Relaxed structures from a DFT study of one Pd atom on free-standing monolayer h-BN with a six-atom hole (one ring)

They can include metastable forms and reference structures, such as a clean host or a free molecule. Learned potentials proposed many of the starting structures, and made any amorphous part.

A slab (33 B, 33 N and 1 Pd atoms), relaxed in r2SCAN+rVV10:
67
Lattice="14.9964 0 0 -7.4982 12.9873 0 0 0 14" pbc="T T F"
Pd 0.873 0.505 7
N 3.766 0.738 7.01
N 6.246 0.721 7.005
N 8.728 0.709 6.992
N 11.209 0.677 6.982
B 7.483 1.438 6.998
B 9.944 1.434 6.985
B 2.55 1.473 7.01
B 5.005 1.451 7.009
B 12.188 1.581 6.982
N 0.046 2.75 7.002
N 2.521 2.894 7.015
N 5.011 2.894 7.012
N 7.501 2.886 6.996
N 9.996 2.88 6.983
N 12.521 2.877 6.983
B -1.133 3.524 6.995
B 1.227 3.548 7.011
B 3.758 3.61 7.016
B 6.249 3.609 7.005
B 8.739 3.608 6.989
B 11.233 3.622 6.984
N -1.237 5.002 7
N 1.241 5.02 7.015
N 11.249 5.046 6.987
N 3.747 5.05 7.017
N 6.249 5.054 7.005
N 8.749 5.052 6.99
B 0 5.746 7.01
B -2.477 5.753 6.995
B 2.481 5.753 7.018
B 4.986 5.763 7.012
B 7.494 5.766 6.997
B 9.998 5.773 6.989
N -2.513 7.208 7
N -0.018 7.197 7.013
N 2.479 7.201 7.018
N 4.977 7.206 7.011
N 7.491 7.218 6.997
N 9.994 7.22 6.991
B -1.261 7.931 7.008
B 1.226 7.922 7.015
B 3.718 7.937 7.013
B 6.213 7.897 7.003
B 8.753 7.918 6.993
B -3.755 7.967 6.996
N -3.786 9.417 6.999
N -1.276 9.375 7.008
N 1.219 9.363 7.012
N 3.72 9.373 7.009
N 6.19 9.37 7.002
N 8.751 9.406 6.993
B 7.462 9.766 6.997
B -2.523 10.116 7.005
B -0.026 10.09 7.009
B 2.468 10.084 7.007
B -5.014 10.245 6.997
B 4.938 10.178 7.002
N -0.023 11.535 7.005
N 2.478 11.524 6.999
N -2.531 11.554 7.006
N 5.026 11.561 6.994
N -5.094 11.654 7
B 1.233 12.24 6.999
B 3.785 12.176 6.992
B -3.813 12.278 7.005
B -1.277 12.261 7.005

A slab (33 B, 33 N and 1 Pd atoms), relaxed in r2SCAN+rVV10:
67
Lattice="14.9964 0 0 -7.4982 12.9873 0 0 0 14" pbc="T T F"
Pd 14.107 0.514 6.997
N 3.771 0.685 7.003
N 6.252 0.717 7.002
N 8.734 0.729 7.002
N 11.214 0.746 6.998
B 5.036 1.442 7.003
B 7.497 1.446 7.003
B 9.975 1.459 7.001
B 12.43 1.481 6.998
B 2.792 1.589 7.003
N -0.063 2.758 6.999
N 2.459 2.885 7.002
N 4.984 2.887 7.003
N 7.479 2.894 7.004
N 9.969 2.902 7.003
N 12.459 2.902 6.998
B 1.117 3.531 7
B -1.244 3.556 6.998
B 3.747 3.63 7.003
B 6.241 3.616 7.004
B 8.73 3.617 7.003
B 11.222 3.618 7
N -1.258 5.028 6.999
N 1.22 5.009 7.001
N 3.731 5.054 7.003
N 6.231 5.06 7.003
N 8.731 5.062 7.003
N 11.233 5.058 7
B -2.497 5.76 6.999
B -0.017 5.754 7
B 2.46 5.761 7.002
B 4.982 5.781 7.003
B 7.486 5.774 7.003
B 9.994 5.77 7.001
N -2.496 7.209 6.999
N 0.002 7.204 7.001
N 2.496 7.216 7.001
N 4.986 7.228 7.001
N 7.489 7.226 7.001
N 10.003 7.213 6.999
B -3.735 7.945 6.999
B -1.243 7.929 7
B 1.245 7.939 7.001
B 6.227 7.926 7
B 8.767 7.904 7
B 3.739 7.975 7.001
N -3.737 9.38 6.999
N -1.236 9.371 7
N 1.259 9.382 7.001
N 3.769 9.425 6.999
N 6.229 9.414 6.998
N 8.79 9.378 6.999
B 7.517 9.774 6.998
B -2.485 10.092 7
B 0.009 10.098 7.001
B 2.506 10.124 7
B -4.955 10.186 6.999
B 4.998 10.253 6.998
N -2.495 11.532 7.001
N 0.006 11.543 7.001
N -5.042 11.568 6.999
N 2.515 11.561 7
N 5.078 11.661 6.996
B -3.801 12.184 7.001
B -1.25 12.248 7.002
B 1.261 12.268 7.001
B 3.796 12.285 6.998

A slab (33 B and 33 N atoms), relaxed in r2SCAN+rVV10:
66
Lattice="14.9964 0 0 -7.4982 12.9873 0 0 0 14" pbc="T T F"
N 6.225 0.718 0.043
N 8.71 0.718 0.033
N 11.2 0.698 0.035
B 5.003 1.445 0.046
B 7.468 1.441 0.035
B 9.932 1.444 0.033
B 2.756 1.61 0.049
B 12.177 1.611 0.037
N -0.03 2.84 0.031
N 2.456 2.914 0.035
N 4.971 2.889 0.033
N 7.467 2.887 0.028
N 9.964 2.889 0.032
N 12.48 2.914 0.037
B -1.184 3.595 0.032
B 1.123 3.595 0.028
B 3.736 3.639 0.027
B 6.224 3.612 0.025
B 8.712 3.612 0.027
B 11.199 3.639 0.033
N -1.276 5.056 0.029
N 1.215 5.056 0.02
N 3.718 5.06 0.013
N 6.218 5.052 0.015
N 8.717 5.052 0.023
N 11.217 5.06 0.031
B -2.512 5.778 0.031
B -0.031 5.78 0.023
B 2.45 5.778 0.013
B 4.965 5.775 0.01
B 7.468 5.767 0.019
B 9.97 5.775 0.029
N -2.527 7.218 0.034
N -0.031 7.222 0.021
N 2.466 7.218 0.009
N 4.961 7.213 0.006
N 7.468 7.213 0.02
N 9.974 7.213 0.034
B -1.275 7.941 0.031
B 1.214 7.941 0.016
B 6.201 7.908 0.013
B 8.734 7.908 0.032
B -3.767 7.952 0.039
B 3.706 7.952 0.007
N -3.774 9.383 0.047
N -1.276 9.378 0.037
N 1.215 9.378 0.019
N 3.712 9.383 0.01
N 6.188 9.379 0.017
N 8.747 9.379 0.042
B 7.468 9.771 0.031
B -2.525 10.099 0.047
B -0.031 10.097 0.031
B 2.463 10.099 0.016
B -4.993 10.193 0.047
B 4.932 10.193 0.014
N -0.031 11.542 0.036
N 2.467 11.539 0.024
N -5.071 11.569 0.049
N 5.009 11.569 0.019
B -1.286 12.249 0.045
B 1.225 12.249 0.031
B 3.779 12.19 0.025
N 3.735 0.698 0.058
N -2.529 11.539 0.052
B -3.84 12.19 0.054
